Relaxed point defects in Nb3Ru (P4/mmm)

Each is one defect in a periodic cell, named by the atoms that it adds and removes. Nearby atoms may have rearranged, and its site needn't be the most stable one. Unless it was free, the lattice is the bulk crystal's, which may come from another functional.

One Nb vacancy (Nb35Ru12), relaxed in r2SCAN:
47
Lattice="0 0 -9.6023 0 -9.1606 3.2008 -9.1606 9.1606 -6.4016" pbc="T T T"
Nb -9.159 9.159 -12.894
Nb -9.159 4.579 -12.809
Nb -6.938 6.938 -12.81
Ru -6.924 0.003 -11.18
Nb -4.576 2.239 -11.201
Nb -6.913 4.573 -11.21
Nb -4.579 -0.002 -9.608
Nb -2.132 2.132 -9.598
Nb -6.938 2.218 -9.612
Nb -4.574 4.574 -9.603
Nb -6.942 6.942 -9.592
Nb -2.239 -4.585 -8
Nb -4.573 -2.247 -8.009
Ru -0.003 -2.237 -7.979
Ru -6.959 0 -8.003
Ru -2.23 0.001 -7.976
Nb -4.576 2.241 -8.006
Nb -6.92 4.585 -7.998
Nb -2.218 -2.223 -6.411
Nb -4.58 0 -6.402
Nb -6.943 2.223 -6.392
Nb -2.219 2.219 -6.412
Nb -4.587 4.587 -6.401
Nb -7.029 7.029 -6.406
Ru -0.001 -6.931 -4.775
Nb -2.241 -4.585 -4.805
Nb -4.585 -2.241 -4.797
Ru 0 -2.201 -4.803
Ru -6.931 -0.001 -4.827
Ru -2.201 0 -4.8
Ru -9.158 2.237 -4.824
Nb -4.588 2.247 -4.794
Nb -6.922 4.585 -4.803
Nb 0 -4.58 -3.201
Nb -2.223 -2.218 -3.191
Nb -4.581 0.002 -3.195
Nb -7.027 2.133 -3.201
Nb -2.223 2.223 -3.194
Nb -4.58 4.58 -3.201
Nb -0.002 0.002 -3.109
Ru 0 -6.959 -1.599
Nb -2.247 -4.573 -1.594
Nb -4.585 -2.239 -1.602
Ru 0.001 -2.23 -1.626
Ru -2.237 -0.003 -1.623
Nb -0.002 -4.579 0.006
Nb -2.133 -2.133 0
